Relaxed structures: I-42d CuAlS2(101) on Pm-3m BaSnO3(110)

3 cells of CuAlS2(101) on 4 of BaSnO3(110), with [1-3-1] along [1-12]; the film is strained by +4.2% and −0.4% in the plane and −2.1% along its normal. The learned potential PET-MAD placed the film on the substrate, for up to three pairs of terminations. DFT then relaxed up to 6 Å on each side of the interface, with the rest of the substrate held and the rest of the film rigid, and the same atoms of each slab alone.

The interface (24 Al, 28 Ba, 24 Cu, 84 O, 48 S and 28 Sn atoms), relaxed in r2SCAN+rVV10:
236
Lattice="8.2465 5.8312 0 -8.2465 5.8312 0 0 0 51.84" pbc="T T F"
O -6.184 4.471 6.681
O -2.061 4.471 6.681
O 2.063 4.471 6.681
O 6.186 4.47 6.681
Ba -4.122 5.684 7.689
Ba 0.001 5.684 7.689
Ba 4.124 5.684 7.689
Ba 0.001 11.515 7.689
O 0.001 2.621 7.833
O -4.122 8.452 7.833
O 0.001 8.452 7.833
O 4.124 8.452 7.833
Sn -2.06 2.974 7.93
Sn 2.063 2.974 7.93
Sn -2.06 8.805 7.93
Sn 2.063 8.805 7.93
O -6.185 7.136 9.128
O -2.061 7.136 9.128
O 2.062 7.136 9.128
O 6.185 7.136 9.128
O -2.065 4.23 9.501
O 2.058 4.23 9.501
O -2.065 10.061 9.501
O 2.058 10.061 9.501
O -0.001 0.017 10.76
Ba -0.002 2.889 10.81
Sn -6.185 5.826 10.764
O -4.124 5.848 10.76
Sn -2.062 5.826 10.764
O -0.001 5.848 10.76
Sn 2.061 5.826 10.764
O 4.123 5.848 10.76
Sn 6.184 5.826 10.764
Ba -4.126 8.72 10.81
Ba -0.003 8.72 10.81
Ba 4.121 8.72 10.81
O -2.062 1.458 12.233
O 2.062 1.458 12.233
O -6.185 4.373 12.233
O -2.062 4.373 12.233
O 2.062 4.373 12.233
O 6.185 4.373 12.233
O -2.062 7.289 12.233
O 2.062 7.289 12.233
Ba 0 0 13.691
O -4.123 2.916 13.691
Sn -2.062 2.916 13.691
O 0 2.916 13.691
Sn 2.062 2.916 13.691
O 4.123 2.916 13.691
Ba -4.123 5.831 13.691
Ba 0 5.831 13.691
Ba 4.123 5.831 13.691
Sn -2.062 8.747 13.691
O 0 8.747 13.691
Sn 2.062 8.747 13.691
O -2.062 1.458 15.148
O 2.062 1.458 15.148
O -6.185 4.373 15.148
O -2.062 4.373 15.148
O 2.062 4.373 15.148
O 6.185 4.373 15.148
O -2.062 7.289 15.148
O 2.062 7.289 15.148
O 0 0 16.606
Ba -4.123 2.916 16.606
Ba 0 2.916 16.606
Ba 4.123 2.916 16.606
Sn -6.185 5.831 16.606
O -4.123 5.831 16.606
Sn -2.062 5.831 16.606
O 0 5.831 16.606
Sn 2.062 5.831 16.606
O 4.123 5.831 16.606
Sn 6.185 5.831 16.606
Ba 0 8.747 16.606
O -2.062 1.458 18.064
O 2.062 1.458 18.064
O -6.185 4.373 18.064
O -2.062 4.373 18.064
O 2.062 4.373 18.064
O 6.185 4.373 18.064
O -2.062 7.289 18.064
O 2.062 7.289 18.064
Ba 0 0 19.522
O -4.123 2.916 19.522
Sn -2.062 2.916 19.522
O 0 2.916 19.522
Sn 2.062 2.916 19.522
O 4.123 2.916 19.522
Ba -4.123 5.831 19.522
Ba 0 5.831 19.522
Ba 4.123 5.831 19.522
Sn -2.062 8.747 19.522
O 0 8.747 19.522
Sn 2.062 8.747 19.522
O -2.062 1.458 20.98
O 2.062 1.458 20.98
O -6.185 4.373 20.98
O -2.062 4.373 20.98
O 2.062 4.373 20.98
O 6.185 4.373 20.98
O -2.062 7.289 20.98
O 2.062 7.289 20.98
Ba -0.005 2.902 22.423
Ba 4.098 2.95 22.373
Sn -6.189 5.82 22.436
Sn -2.052 5.809 22.417
O -0.009 5.81 22.403
Sn 6.179 5.836 22.426
O -4.118 5.913 22.442
Ba 0.037 8.736 22.404
Ba 4.122 8.727 22.393
O 0.014 11.608 22.427
Sn 2.045 5.834 22.479
O 4.103 5.885 22.461
O -2.07 4.276 23.776
O 2.032 4.287 23.813
O 6.11 4.39 23.831
O -6.05 4.382 23.914
O 6.353 7.14 23.983
O -6.259 7.196 24.02
O -1.976 7.172 24.042
O 1.84 7.12 24.117
O 4.089 8.23 25.006
O -4.092 8.715 25.147
O 0.048 9.008 25.075
Sn -2.013 8.814 25.198
Sn -2.135 2.835 25.285
O -0.031 2.803 25.347
Sn 2.053 2.936 25.309
Ba -4.143 5.915 25.253
Ba 0.007 0.01 25.444
Sn 2.113 8.758 25.372
Ba -0.165 5.642 25.463
Ba 4.074 5.681 25.589
O -2.529 4.352 26.472
O 1.814 4.437 26.626
O -5.299 4.093 26.807
O -1.97 9.932 26.824
S 5.707 7.517 27.618
S 0.49 7.83 27.698
Al -3.771 3.858 27.767
S -5.538 7.639 27.769
Al 1.895 3.87 28.295
Al -1.047 9.518 28.262
S 0.255 11.296 28.741
S -2.609 5.647 28.8
S 3.161 5.593 28.934
Al -1.012 1.414 29.282
Al -3.904 7.289 29.383
Al 1.849 7.351 29.438
S 0.221 3.307 29.751
S 3.227 9.091 29.795
S -2.488 9.007 29.925
Cu -6.465 4.925 30.432
Cu -1.109 5.081 30.453
Cu 4.572 5.02 30.636
S -5.24 6.783 31.129
S 0.382 6.761 31.081
S 5.918 6.803 31.09
Cu -3.799 2.694 31.633
Cu 1.579 2.728 31.568
Cu -1.041 8.484 31.666
S 0.333 10.264 32.224
S 3.042 4.424 32.266
S -2.434 4.464 32.251
Al -3.82 6.182 32.802
Al 1.697 6.17 32.82
Al 7.217 6.157 32.815
S 0.268 2.101 33.383
S -2.481 7.932 33.383
S 3.017 7.932 33.383
Al -1.06 3.856 33.953
Al 4.438 3.856 33.953
Al 1.689 9.687 33.953
S -5.19 5.588 34.509
S 0.307 5.588 34.509
S 5.805 5.588 34.509
Cu 1.701 1.53 35.106
Cu -1.048 7.361 35.106
Cu 4.45 7.361 35.106
S -2.405 3.285 35.689
S 3.093 3.285 35.689
S 0.344 9.116 35.689
Cu -3.793 5.039 36.269
Cu 1.705 5.039 36.269
Cu -1.044 10.87 36.269
S 0.306 0.986 36.87
S -2.442 6.817 36.87
S 3.055 6.817 36.87
Al -1.058 2.716 37.423
Al -3.807 8.547 37.423
Al 1.691 8.547 37.423
S -5.23 4.472 37.995
S 0.268 4.472 37.995
S 5.766 4.472 37.995
Al -6.557 6.227 38.565
Al -1.06 6.227 38.565
Al 4.438 6.227 38.565
S -2.442 2.127 39.121
S -5.19 7.959 39.121
S 0.307 7.959 39.121
Cu -3.797 3.901 39.718
Cu 1.701 3.901 39.718
Cu -1.048 9.732 39.718
S -7.902 5.656 40.301
S -2.405 5.656 40.301
S 3.093 5.656 40.301
Cu -1.07 1.549 40.92
Cu -3.819 7.38 40.92
Cu 1.678 7.38 40.92
S 0.301 3.329 41.452
S -2.448 9.161 41.452
S 3.05 9.161 41.452
Al -6.567 5.041 42.028
Al -1.069 5.041 42.028
Al 4.428 5.041 42.028
S -5.303 6.837 42.61
S 0.195 6.837 42.61
S 5.693 6.837 42.61
Al 1.579 2.739 43.27
Al -1.17 8.57 43.27
Al 4.328 8.57 43.27
S -2.578 4.575 43.679
S 2.92 4.575 43.679
S 0.171 10.406 43.679
Cu -0.746 0.87 43.922
Cu -3.495 6.701 43.922
Cu 2.003 6.701 43.922
Cu -1.008 3.434 44.568
Cu 4.489 3.434 44.568
Cu 1.74 9.265 44.568
S 0.581 2.163 45.16
S -2.168 7.994 45.16
S 3.329 7.994 45.16

The strained slab of I-42d CuAlS2(101) alone (24 Al, 24 Cu and 48 S atoms), relaxed in r2SCAN+rVV10:
96
Lattice="8.2465 5.8312 0 -8.2465 5.8312 0 0 0 30.72" pbc="T T F"
S -2.466 2.019 6.592
S -5.215 7.851 6.593
S 0.283 7.851 6.593
S -2.481 5.56 7.589
S 3.017 5.561 7.589
S 0.268 11.392 7.589
Al -3.419 3.577 7.742
Al 2.079 3.578 7.742
Al -0.671 9.409 7.742
Al -1.101 1.392 8.203
Al -3.849 7.223 8.203
Al 1.648 7.223 8.203
S 0.194 3.209 8.857
S -2.555 9.041 8.857
S 2.943 9.041 8.857
Cu -6.64 5.03 9.386
Cu -1.142 5.03 9.386
Cu 4.355 5.03 9.386
S -5.153 6.708 10.017
S 0.345 6.708 10.017
S 5.842 6.708 10.017
Cu 1.673 2.644 10.517
Cu -1.076 8.475 10.517
Cu 4.421 8.475 10.517
S -2.463 4.41 11.197
S 3.035 4.41 11.197
S 0.286 10.242 11.197
Al -3.823 6.143 11.753
Al 1.674 6.143 11.753
Al 7.172 6.143 11.753
S 0.258 2.064 12.322
S -2.491 7.895 12.322
S 3.007 7.895 12.322
Al -1.07 3.819 12.892
Al 4.428 3.819 12.892
Al 1.679 9.65 12.892
S -5.2 5.55 13.448
S 0.297 5.55 13.448
S 5.795 5.55 13.448
Cu 1.691 1.493 14.045
Cu -1.058 7.324 14.045
Cu 4.44 7.324 14.045
S -2.415 3.248 14.628
S 3.083 3.248 14.628
S 0.334 9.079 14.628
Cu -3.803 5.002 15.208
Cu 1.695 5.002 15.208
Cu -1.054 10.833 15.208
S 0.296 0.948 15.809
S -2.452 6.779 15.809
S 3.045 6.779 15.809
Al -1.068 2.679 16.362
Al -3.817 8.51 16.362
Al 1.681 8.51 16.362
S -5.24 4.435 16.934
S 0.258 4.435 16.934
S 5.756 4.435 16.934
Al -6.567 6.19 17.504
Al -1.07 6.19 17.504
Al 4.428 6.19 17.504
S -2.451 2.09 18.06
S -5.2 7.921 18.06
S 0.297 7.921 18.06
Cu -3.807 3.864 18.657
Cu 1.691 3.864 18.657
Cu -1.058 9.695 18.657
S -7.912 5.619 19.24
S -2.415 5.619 19.24
S 3.083 5.619 19.24
Cu -1.08 1.512 19.859
Cu -3.829 7.343 19.859
Cu 1.668 7.343 19.859
S 0.291 3.292 20.392
S -2.458 9.123 20.392
S 3.04 9.123 20.392
Al -6.577 5.004 20.967
Al -1.079 5.004 20.967
Al 4.418 5.004 20.967
S -5.313 6.8 21.549
S 0.185 6.8 21.549
S 5.683 6.8 21.549
Al 1.569 2.702 22.209
Al -1.18 8.533 22.209
Al 4.317 8.533 22.209
S -2.588 4.538 22.618
S 2.91 4.538 22.618
S 0.161 10.369 22.618
Cu -0.756 0.832 22.861
Cu -3.505 6.664 22.861
Cu 1.993 6.664 22.861
Cu -1.018 3.396 23.507
Cu 4.479 3.396 23.507
Cu 1.73 9.227 23.507
S 0.571 2.125 24.099
S -2.178 7.957 24.099
S 3.319 7.957 24.099

The interface (24 Al, 28 Ba, 24 Cu, 84 O, 48 S and 28 Sn atoms), relaxed in r2SCAN+rVV10:
236
Lattice="8.2465 5.8312 0 -8.2465 5.8312 0 0 0 51.84" pbc="T T F"
O -6.184 4.471 6.63
O -2.061 4.471 6.63
O 2.063 4.471 6.63
O 6.186 4.47 6.63
Ba -4.122 5.684 7.639
Ba 0.001 5.684 7.639
Ba 4.124 5.684 7.639
Ba 0.001 11.515 7.639
O 0.001 2.621 7.782
O -4.122 8.452 7.782
O 0.001 8.452 7.782
O 4.124 8.452 7.782
Sn -2.06 2.974 7.879
Sn 2.063 2.974 7.879
Sn -2.06 8.805 7.879
Sn 2.063 8.805 7.879
O -6.185 7.136 9.078
O -2.061 7.136 9.078
O 2.062 7.136 9.078
O 6.185 7.136 9.078
O -2.065 4.23 9.45
O 2.058 4.23 9.45
O -2.065 10.061 9.45
O 2.058 10.061 9.45
O -0.001 0.017 10.709
Sn -6.185 5.826 10.713
O -4.124 5.848 10.709
Sn -2.062 5.826 10.713
O -0.001 5.848 10.709
Sn 2.061 5.826 10.713
O 4.123 5.848 10.709
Sn 6.184 5.826 10.713
Ba -0.002 2.889 10.76
Ba -4.126 8.72 10.76
Ba -0.003 8.72 10.76
Ba 4.121 8.72 10.76
O -2.062 1.458 12.182
O 2.062 1.458 12.182
O -6.185 4.373 12.182
O -2.062 4.373 12.182
O 2.062 4.373 12.182
O 6.185 4.373 12.182
O -2.062 7.289 12.182
O 2.062 7.289 12.182
Ba 0 0 13.64
O -4.123 2.916 13.64
Sn -2.062 2.916 13.64
O 0 2.916 13.64
Sn 2.062 2.916 13.64
O 4.123 2.916 13.64
Ba -4.123 5.831 13.64
Ba 0 5.831 13.64
Ba 4.123 5.831 13.64
Sn -2.062 8.747 13.64
O 0 8.747 13.64
Sn 2.062 8.747 13.64
O -2.062 1.458 15.098
O 2.062 1.458 15.098
O -6.185 4.373 15.098
O -2.062 4.373 15.098
O 2.062 4.373 15.098
O 6.185 4.373 15.098
O -2.062 7.289 15.098
O 2.062 7.289 15.098
O 0 0 16.556
Ba -4.123 2.916 16.556
Ba 0 2.916 16.556
Ba 4.123 2.916 16.556
Sn -6.185 5.831 16.556
O -4.123 5.831 16.556
Sn -2.062 5.831 16.556
O 0 5.831 16.556
Sn 2.062 5.831 16.556
O 4.123 5.831 16.556
Sn 6.185 5.831 16.556
Ba 0 8.747 16.556
O -2.062 1.458 18.014
O 2.062 1.458 18.014
O -6.185 4.373 18.014
O -2.062 4.373 18.014
O 2.062 4.373 18.014
O 6.185 4.373 18.014
O -2.062 7.289 18.014
O 2.062 7.289 18.014
Ba 0 0 19.471
O -4.123 2.916 19.471
Sn -2.062 2.916 19.471
O 0 2.916 19.471
Sn 2.062 2.916 19.471
O 4.123 2.916 19.471
Ba -4.123 5.831 19.471
Ba 0 5.831 19.471
Ba 4.123 5.831 19.471
Sn -2.062 8.747 19.471
O 0 8.747 19.471
Sn 2.062 8.747 19.471
O -2.062 1.458 20.929
O 2.062 1.458 20.929
O -6.185 4.373 20.929
O -2.062 4.373 20.929
O 2.062 4.373 20.929
O 6.185 4.373 20.929
O -2.062 7.289 20.929
O 2.062 7.289 20.929
Ba -4.111 2.921 22.312
Ba -0.006 8.736 22.334
O 0 0.006 22.363
Ba 0.003 2.887 22.399
Sn -6.19 5.839 22.393
Sn -2.059 5.82 22.4
O -0.001 5.844 22.362
Sn 2.052 5.81 22.387
Sn 6.194 5.827 22.395
O -4.124 5.852 22.407
O 4.121 5.855 22.399
Ba -4.133 8.718 22.375
O -1.978 4.271 23.721
O -2.104 10.084 23.684
O 2.038 10.145 23.709
O 2.043 4.287 23.792
O -2.081 7.145 24.009
O 2.009 7.106 23.978
O 6.291 7.127 24.037
O -6.239 7.196 23.999
O 4.128 8.56 24.962
O 0.021 8.631 25.133
Sn 2.078 8.741 25.141
Sn -2.026 8.781 25.221
Sn 2.066 2.945 25.333
Sn -2.113 2.96 25.267
Ba 4.141 5.698 25.29
O -4.132 8.592 25.28
O -0.026 2.788 25.441
Ba -0.031 5.719 25.411
Ba -4.174 5.776 25.465
Ba 0.039 11.542 25.475
O -2.243 4.459 26.544
O 6.211 4.503 26.498
O 2.2 10.086 26.56
O 1.978 4.415 26.736
Cu 2.969 8.741 27.741
S -6.413 7.064 27.836
Cu -2.181 8.907 27.801
Cu 0.699 3.244 27.894
S -1.122 7.02 28.035
S 4.363 7.093 27.979
Cu 2.915 5.238 28.446
Cu -2.378 5.12 28.461
Cu -7.618 5.559 29.047
S -1.056 3.402 29.217
S 4.32 3.522 29.212
S 1.482 9.322 29.389
Al -5.203 7.539 29.672
Al 5.687 7.57 29.702
Al 0.134 7.535 29.794
S -3.885 5.718 30.148
S 1.559 5.801 30.24
S 7.007 5.798 30.262
Al -5.216 4.029 30.924
Al 0.319 4.007 30.897
Al -2.517 9.849 30.908
S 1.69 2.268 31.433
S -1.187 8.124 31.531
S 4.392 8.142 31.474
Cu 0.244 0.528 31.967
Cu -2.559 6.301 31.977
Cu 2.975 6.37 31.99
S -6.558 4.648 32.639
S -1.041 4.624 32.609
S 4.416 4.655 32.63
Cu -2.456 2.889 33.202
Cu 3.042 2.889 33.202
Cu 0.293 8.72 33.202
S -1.105 1.111 33.802
S -3.854 6.942 33.802
S 1.643 6.942 33.802
Al -5.219 5.212 34.355
Al 0.279 5.212 34.355
Al 5.777 5.212 34.355
S -3.893 3.455 34.927
S 1.605 3.455 34.927
S -1.144 9.287 34.927
Al 0.278 1.7 35.498
Al -2.471 7.532 35.498
Al 3.026 7.532 35.498
S -6.602 5.8 36.054
S -1.104 5.8 36.054
S 4.393 5.8 36.054
Cu -2.459 4.026 36.651
Cu 3.038 4.026 36.651
Cu 0.289 9.858 36.651
S -1.068 2.272 37.233
S -3.817 8.103 37.233
S 1.681 8.103 37.233
Cu -5.205 6.349 37.814
Cu 0.293 6.349 37.814
Cu 5.791 6.349 37.814
S -3.854 4.571 38.414
S 1.643 4.571 38.414
S -1.105 10.402 38.414
Al 0.279 2.841 38.968
Al -2.47 8.672 38.968
Al 3.028 8.672 38.968
S -6.641 6.915 39.539
S -1.144 6.915 39.539
S 4.354 6.915 39.539
Al -2.471 5.161 40.11
Al 3.026 5.161 40.11
Al 0.277 10.992 40.11
S -1.117 3.426 40.658
S 4.381 3.426 40.658
S 1.632 9.257 40.658
Cu -5.187 7.487 41.354
Cu 0.311 7.487 41.354
Cu 5.808 7.487 41.354
S -3.812 5.702 41.843
S 1.686 5.702 41.843
S 7.184 5.702 41.843
Cu -5.33 4.016 42.478
Cu 0.168 4.016 42.478
Cu 5.665 4.016 42.478
S 1.547 2.223 42.986
S -1.202 8.054 42.986
S 4.296 8.054 42.986
Al 0.255 0.408 43.642
Al -2.494 6.239 43.642
Al 3.004 6.239 43.642
Al -2.056 2.595 44.082
Al 3.442 2.595 44.082
Al 0.693 8.426 44.082
S -1.135 4.579 44.285
S 4.362 4.579 44.285
S 1.613 10.41 44.285
S -1.121 1.037 45.242
S -3.87 6.868 45.242
S 1.627 6.868 45.242

The strained slab of I-42d CuAlS2(101) alone (24 Al, 24 Cu and 48 S atoms), relaxed in r2SCAN+rVV10:
96
Lattice="8.2465 5.8312 0 -8.2465 5.8312 0 0 0 30.72" pbc="T T F"
S -6.315 6.933 6.622
S -0.817 6.933 6.622
S 4.681 6.933 6.622
Cu 0.334 2.386 7.156
Cu -2.415 8.217 7.156
Cu 3.083 8.217 7.156
Cu -7.671 5.652 7.851
Cu -2.174 5.652 7.851
Cu 3.324 5.652 7.851
S -1.224 3.526 8.081
S 4.274 3.526 8.081
S 1.525 9.357 8.081
Al -5.321 7.535 8.508
Al 0.177 7.535 8.508
Al 5.675 7.535 8.508
S -3.961 5.798 9.165
S 1.537 5.799 9.165
S 7.035 5.799 9.165
Al -5.229 3.998 9.747
Al 0.268 3.998 9.747
Al -2.48 9.829 9.747
S 1.648 2.293 10.317
S -1.101 8.124 10.317
S 4.396 8.124 10.317
Cu 0.27 0.513 10.856
Cu -2.479 6.345 10.856
Cu 3.019 6.344 10.856
S -1.056 4.616 11.48
S 4.441 4.616 11.48
S 1.693 10.447 11.48
Cu -2.45 2.87 12.056
Cu 3.048 2.87 12.056
Cu 0.299 8.701 12.056
S -1.1 1.092 12.656
S -3.849 6.923 12.656
S 1.649 6.923 12.656
Al -5.213 5.193 13.21
Al 0.285 5.193 13.21
Al 5.782 5.193 13.21
S -3.887 3.436 13.781
S 1.611 3.436 13.781
S -1.138 9.268 13.781
Al 0.283 1.681 14.352
Al -2.466 7.513 14.352
Al 3.032 7.513 14.352
S -6.596 5.781 14.908
S -1.099 5.781 14.908
S 4.399 5.781 14.908
Cu -2.454 4.007 15.505
Cu 3.044 4.007 15.505
Cu 0.295 9.839 15.505
S -1.062 2.252 16.088
S -3.811 8.084 16.088
S 1.687 8.084 16.088
Cu -5.199 6.33 16.668
Cu 0.299 6.33 16.668
Cu 5.796 6.33 16.668
S -3.849 4.552 17.268
S 1.649 4.552 17.268
S -1.1 10.383 17.268
Al 0.285 2.822 17.822
Al -2.464 8.653 17.822
Al 3.034 8.653 17.822
S -6.636 6.896 18.393
S -1.138 6.896 18.393
S 4.36 6.896 18.393
Al -2.466 5.142 18.964
Al 3.032 5.142 18.964
Al 0.283 10.973 18.964
S -1.111 3.407 19.513
S 4.386 3.407 19.513
S 1.637 9.238 19.513
Cu -5.182 7.468 20.208
Cu 0.316 7.468 20.208
Cu 5.814 7.468 20.208
S -3.806 5.683 20.697
S 1.691 5.683 20.697
S 7.189 5.683 20.697
Cu -5.325 3.997 21.332
Cu 0.173 3.997 21.332
Cu -2.576 9.828 21.332
S 1.552 2.204 21.841
S -1.197 8.035 21.841
S 4.301 8.035 21.841
Al 0.261 0.389 22.497
Al -2.488 6.22 22.497
Al 3.01 6.22 22.497
Al -2.05 2.576 22.936
Al 3.448 2.576 22.936
Al 0.699 8.407 22.936
S -1.13 4.56 23.139
S 4.368 4.56 23.139
S 1.619 10.391 23.139
S -1.116 1.018 24.097
S -3.865 6.849 24.097
S 1.633 6.849 24.097
